Relaxed structures: CaYSe2

Superlattices of CaYSe2 and CaYS2 were built with (001) interfaces. Each has n planes of Se and then n of S, and n was varied. Each stands free: its atoms and lattice relaxed, so the two kinds of layer share one in-plane lattice. The two pure crystals are given unstrained, in the same structure.

CaYSe2 (P4/mmm), relaxed in HSE06 (our DFT code):
{"group": "P4/mmm", "cell": {"a": 4.109, "c": 5.809}, "sites": [["Ca", "1a", 0, 0, 0], ["Se", "1b", 0, 0, 0.5], ["Se", "1c", 0.5, 0.5, 0], ["Y", "1d", 0.5, 0.5, 0.5]]}

CaYSe2 (P4/mmm), relaxed in optB88-vdW (CP2K):
{"group": "P4/mmm", "cell": {"a": 4.126, "c": 5.827}, "sites": [["Ca", "1a", 0, 0, 0], ["Se", "1b", 0, 0, 0.5], ["Se", "1c", 0.5, 0.5, 0], ["Y", "1d", 0.5, 0.5, 0.5]]}

CaYSeS (P4/mmm), 1 + 1 superlattice, relaxed in PBEsol (our DFT code):
{"group": "P4/mmm", "cell": {"a": 3.976, "c": 5.653}, "sites": [["Ca", "1a", 0, 0, 0], ["S", "1b", 0, 0, 0.5], ["Se", "1c", 0.5, 0.5, 0], ["Y", "1d", 0.5, 0.5, 0.5]]}

CaYSeS (P4/mmm), 1 + 1 superlattice, relaxed in HSE06 (our DFT code):
{"group": "P4/mmm", "cell": {"a": 4.017, "c": 5.713}, "sites": [["Ca", "1a", 0, 0, 0], ["S", "1b", 0, 0, 0.5], ["Se", "1c", 0.5, 0.5, 0], ["Y", "1d", 0.5, 0.5, 0.5]]}

CaYSeS (P4/mmm), 1 + 1 superlattice, relaxed in optB88-vdW (CP2K):
{"group": "P4/mmm", "cell": {"a": 4.028, "c": 5.73}, "sites": [["Ca", "1a", 0, 0, 0], ["S", "1b", 0, 0, 0.5], ["Se", "1c", 0.5, 0.5, 0], ["Y", "1d", 0.5, 0.5, 0.5]]}

CaYSeS (P4mm), 2 + 2 superlattice, relaxed in PBEsol (our DFT code):
{"group": "P4mm", "cell": {"a": 3.989, "c": 11.259}, "sites": [["Ca", "1a", 0, 0, 0.007], ["Ca", "1a", 0, 0, 0.495], ["S", "1a", 0, 0, 0.2518], ["S", "1b", 0.5, 0.5, 0.4985], ["Se", "1a", 0, 0, 0.7497], ["Se", "1b", 0.5, 0.5, 0.0001], ["Y", "1b", 0.5, 0.5, 0.2568], ["Y", "1b", 0.5, 0.5, 0.7411]]}

CaYSeS (P4mm), 2 + 2 superlattice, relaxed in HSE06 (our DFT code):
{"group": "P4mm", "cell": {"a": 4.029, "c": 11.383}, "sites": [["Ca", "1a", 0, 0, 0.0068], ["Ca", "1a", 0, 0, 0.495], ["S", "1a", 0, 0, 0.2519], ["S", "1b", 0.5, 0.5, 0.4983], ["Se", "1a", 0, 0, 0.7494], ["Se", "1b", 0.5, 0.5, 0.0005], ["Y", "1b", 0.5, 0.5, 0.2572], ["Y", "1b", 0.5, 0.5, 0.7407]]}

CaYSeS (P4/mmm), 3 + 3 superlattice, relaxed in r2SCAN (our DFT code):
{"group": "P4/mmm", "cell": {"a": 4.035, "c": 17.113}, "sites": [["Ca", "1a", 0, 0, 0], ["Ca", "2g", 0, 0, 0.3275], ["S", "1c", 0.5, 0.5, 0], ["S", "2g", 0, 0, 0.1631], ["Se", "1b", 0, 0, 0.5], ["Se", "2h", 0.5, 0.5, 0.3301], ["Y", "1d", 0.5, 0.5, 0.5], ["Y", "2h", 0.5, 0.5, 0.1608]]}

CaYSeS (P4/mmm), 3 + 3 superlattice, relaxed in PBEsol (our DFT code):
{"group": "P4/mmm", "cell": {"a": 3.986, "c": 16.897}, "sites": [["Ca", "1a", 0, 0, 0], ["Ca", "2g", 0, 0, 0.3275], ["S", "1c", 0.5, 0.5, 0], ["S", "2g", 0, 0, 0.1633], ["Se", "1b", 0, 0, 0.5], ["Se", "2h", 0.5, 0.5, 0.3303], ["Y", "1d", 0.5, 0.5, 0.5], ["Y", "2h", 0.5, 0.5, 0.1609]]}

CaYSeS (P4/mmm), 3 + 3 superlattice, relaxed in HSE06 (our DFT code):
{"group": "P4/mmm", "cell": {"a": 4.026, "c": 17.083}, "sites": [["Ca", "1a", 0, 0, 0], ["Ca", "2g", 0, 0, 0.3275], ["S", "1c", 0.5, 0.5, 0], ["S", "2g", 0, 0, 0.1631], ["Se", "1b", 0, 0, 0.5], ["Se", "2h", 0.5, 0.5, 0.3301], ["Y", "1d", 0.5, 0.5, 0.5], ["Y", "2h", 0.5, 0.5, 0.1608]]}

CaYSeS (P4mm), 4 + 4 superlattice, relaxed in r2SCAN (our DFT code):
{"group": "P4mm", "cell": {"a": 4.036, "c": 22.825}, "sites": [["Ca", "1a", 0, 0, 0.0061], ["Ca", "1a", 0, 0, 0.2515], ["Ca", "1a", 0, 0, 0.4945], ["Ca", "1a", 0, 0, 0.7488], ["S", "1a", 0, 0, 0.1293], ["S", "1a", 0, 0, 0.3733], ["S", "1b", 0.5, 0.5, 0.2521], ["S", "1b", 0.5, 0.5, 0.4958], ["Se", "1a", 0, 0, 0.621], ["Se", "1a", 0, 0, 0.8769], ["Se", "1b", 0.5, 0.5, 0.0039], ["Se", "1b", 0.5, 0.5, 0.7478], ["Y", "1b", 0.5, 0.5, 0.1311], ["Y", "1b", 0.5, 0.5, 0.3738], ["Y", "1b", 0.5, 0.5, 0.6182], ["Y", "1b", 0.5, 0.5, 0.8761]]}

CaYSeS (P4mm), 4 + 4 superlattice, relaxed in PBEsol (our DFT code):
{"group": "P4mm", "cell": {"a": 3.988, "c": 22.539}, "sites": [["Ca", "1a", 0, 0, 0.0061], ["Ca", "1a", 0, 0, 0.2514], ["Ca", "1a", 0, 0, 0.4946], ["Ca", "1a", 0, 0, 0.7489], ["S", "1a", 0, 0, 0.1292], ["S", "1a", 0, 0, 0.3733], ["S", "1b", 0.5, 0.5, 0.2521], ["S", "1b", 0.5, 0.5, 0.496], ["Se", "1a", 0, 0, 0.6213], ["Se", "1a", 0, 0, 0.877], ["Se", "1b", 0.5, 0.5, 0.0036], ["Se", "1b", 0.5, 0.5, 0.7477], ["Y", "1b", 0.5, 0.5, 0.131], ["Y", "1b", 0.5, 0.5, 0.3739], ["Y", "1b", 0.5, 0.5, 0.6183], ["Y", "1b", 0.5, 0.5, 0.8759]]}

CaYSeS (P4mm), 4 + 4 superlattice, relaxed in HSE06 (our DFT code):
{"group": "P4mm", "cell": {"a": 4.027, "c": 22.79}, "sites": [["Ca", "1a", 0, 0, 0.0061], ["Ca", "1a", 0, 0, 0.2515], ["Ca", "1a", 0, 0, 0.4945], ["Ca", "1a", 0, 0, 0.7488], ["S", "1a", 0, 0, 0.1294], ["S", "1a", 0, 0, 0.3733], ["S", "1b", 0.5, 0.5, 0.2521], ["S", "1b", 0.5, 0.5, 0.4957], ["Se", "1a", 0, 0, 0.621], ["Se", "1a", 0, 0, 0.8769], ["Se", "1b", 0.5, 0.5, 0.0039], ["Se", "1b", 0.5, 0.5, 0.7477], ["Y", "1b", 0.5, 0.5, 0.131], ["Y", "1b", 0.5, 0.5, 0.3738], ["Y", "1b", 0.5, 0.5, 0.6183], ["Y", "1b", 0.5, 0.5, 0.8761]]}

CaYS2 (P4/mmm), relaxed in PBEsol (our DFT code):
{"group": "P4/mmm", "cell": {"a": 3.904, "c": 5.513}, "sites": [["Ca", "1a", 0, 0, 0], ["S", "1b", 0, 0, 0.5], ["S", "1c", 0.5, 0.5, 0], ["Y", "1d", 0.5, 0.5, 0.5]]}

CaYS2 (P4/mmm), relaxed in HSE06 (our DFT code):
{"group": "P4/mmm", "cell": {"a": 3.941, "c": 5.571}, "sites": [["Ca", "1a", 0, 0, 0], ["S", "1b", 0, 0, 0.5], ["S", "1c", 0.5, 0.5, 0], ["Y", "1d", 0.5, 0.5, 0.5]]}

CaYS2 (P4/mmm), relaxed in optB88-vdW (CP2K):
{"group": "P4/mmm", "cell": {"a": 3.95, "c": 5.581}, "sites": [["Ca", "1a", 0, 0, 0], ["S", "1b", 0, 0, 0.5], ["S", "1c", 0.5, 0.5, 0], ["Y", "1d", 0.5, 0.5, 0.5]]}
